Relaxed crystal structures

CdMnS2 (Pna21), relaxed in r2SCAN:
{"group": "Pna2_1", "cell": {"a": 6.989, "b": 8.092, "c": 6.598}, "sites": [["Cd", "4a", 0.086, 0.1239, 0], ["Mn", "4a", 0.0801, 0.6258, 0.0005], ["S", "4a", 0.093, 0.1343, 0.3868], ["S", "4a", 0.0734, 0.6157, 0.3643]]}

CdMn2O4 (I41/amd), relaxed in r2SCAN:
{"group": "I4_1/amd", "origin": 2, "cell": {"a": 5.807, "c": 9.89}, "sites": [["Cd", "4a", 0, 0.75, 0.125], ["Mn", "8d", 0, 0, 0.5], ["O", "16h", 0, 0.4663, 0.2659]]}

Li2Mn4CdAs4 (Pmm2), relaxed in r2SCAN:
{"group": "Pmm2", "cell": {"a": 8.513, "b": 4.214, "c": 6.321}, "sites": [["Mn", "1a", 0, 0, -0.0026], ["Mn", "1c", 0.5, 0, 0], ["Mn", "2f", 0.2493, 0.5, 0.0036], ["Cd", "1c", 0.5, 0, 0.5068], ["Li", "2f", 0.2047, 0.5, 0.5134], ["As", "1b", 0, 0.5, 0.2169], ["As", "1d", 0.5, 0.5, 0.2364], ["As", "2e", 0.2534, 0, 0.7733]]}

LiMnAs (P4/nmm), relaxed in r2SCAN:
{"group": "P4/nmm", "origin": 2, "cell": {"a": 4.218, "c": 6.124}, "sites": [["Mn", "2a", 0.75, 0.25, 0], ["Li", "2b", 0.75, 0.25, 0.5], ["As", "2c", 0.25, 0.25, 0.2382]]}

Li2Mn4CdP4 (Pmm2), relaxed in r2SCAN:
{"group": "Pmm2", "cell": {"a": 8.244, "b": 4.059, "c": 6.099}, "sites": [["Mn", "1a", 0, 0, -0.017], ["Mn", "1c", 0.5, 0, -0.003], ["Mn", "2f", 0.2507, 0.5, -0.0012], ["Cd", "1c", 0.5, 0, 0.5003], ["Li", "2f", 0.1981, 0.5, 0.5092], ["P", "1b", 0, 0.5, 0.2002], ["P", "1d", 0.5, 0.5, 0.2248], ["P", "2e", 0.2564, 0, 0.7743]]}

Li2CdMn4N4 (Pmm2), relaxed in r2SCAN:
{"group": "Pmm2", "cell": {"a": 6.042, "b": 3.865, "c": 5.924}, "sites": [["Mn", "1a", 0, 0, -0.4535], ["Mn", "1c", 0.5, 0, -0.015], ["Mn", "2f", 0.2515, 0.5, -0.2483], ["Cd", "1c", 0.5, 0, 0.4529], ["Li", "2f", 0.2414, 0.5, 0.2435], ["N", "1b", 0, 0.5, 0.5076], ["N", "1d", 0.5, 0.5, -0.021], ["N", "2e", 0.246, 0, 0.7694]]}

Na2Mn4CdP4 (Pmm2), relaxed in r2SCAN:
{"group": "Pmm2", "cell": {"a": 8.39, "b": 4.128, "c": 6.413}, "sites": [["Mn", "1a", 0, 0, -0.03], ["Mn", "1c", 0.5, 0, 0.0273], ["Mn", "2f", 0.2577, 0.5, 0.0064], ["Cd", "1c", 0.5, 0, 0.5218], ["Na", "2f", 0.1987, 0.5, 0.5077], ["P", "1b", 0, 0.5, 0.1686], ["P", "1d", 0.5, 0.5, 0.2411], ["P", "2e", 0.2678, 0, 0.8013]]}

Mn4Cu2CdP4 (Pmm2), relaxed in r2SCAN:
{"group": "Pmm2", "cell": {"a": 8.311, "b": 3.952, "c": 5.819}, "sites": [["Mn", "1a", 0, 0, 0], ["Mn", "1c", 0.5, 0, -0.0337], ["Mn", "2f", 0.2442, 0.5, 0.0165], ["Cd", "1c", 0.5, 0, 0.484], ["Cu", "2f", 0.1536, 0.5, 0.5775], ["P", "1b", 0, 0.5, 0.2452], ["P", "1d", 0.5, 0.5, 0.204], ["P", "2e", 0.2464, 0, 0.7573]]}

Li2Mn4CdP4 (Pm), relaxed in r2SCAN:
{"group": "Pm", "cell": {"a": 8.192, "b": 4.06, "c": 6.047, "beta": 89.94}, "sites": [["Mn", "1a", 0, 0, 0], ["Mn", "1a", 0.5047, 0, 0.027], ["Mn", "1b", 0.2557, 0.5, 0.0226], ["Mn", "1b", 0.7466, 0.5, 0.0159], ["Cd", "1b", 0.217, 0.5, 0.5203], ["Li", "1a", 0.5108, 0, 0.5242], ["Li", "1b", 0.7844, 0.5, 0.5234], ["P", "1b", 0.001, 0.5, 0.2205], ["P", "1b", 0.5001, 0.5, 0.2556], ["P", "1a", 0.2614, 0, 0.7935], ["P", "1a", 0.7454, 0, 0.7929]]}

Li2Mn4CdP4 (P222), relaxed in r2SCAN:
{"group": "P222", "cell": {"a": 5.764, "b": 5.797, "c": 5.994}, "sites": [["Mn", "1a", 0, 0, 0], ["Mn", "1b", 0.5, 0, 0], ["Mn", "1c", 0, 0.5, 0], ["Mn", "1e", 0.5, 0.5, 0], ["Cd", "1d", 0, 0, 0.5], ["Li", "1g", 0, 0.5, 0.5], ["Li", "1h", 0.5, 0.5, 0.5], ["P", "4u", 0.2476, 0.2554, 0.2247]]}

Li2Mn4CdP4 (P-4m2), relaxed in r2SCAN:
{"group": "P-4m2", "cell": {"a": 4.073, "c": 11.973}, "sites": [["Cd", "1a", 0, 0, 0], ["Li", "1c", 0.5, 0.5, 0.5], ["Li", "1d", 0, 0, 0.5], ["Mn", "2e", 0, 0, 0.2559], ["Mn", "2f", 0.5, 0.5, 0.2511], ["P", "2g", 0, 0.5, 0.1411], ["P", "2g", 0, 0.5, 0.6324]]}
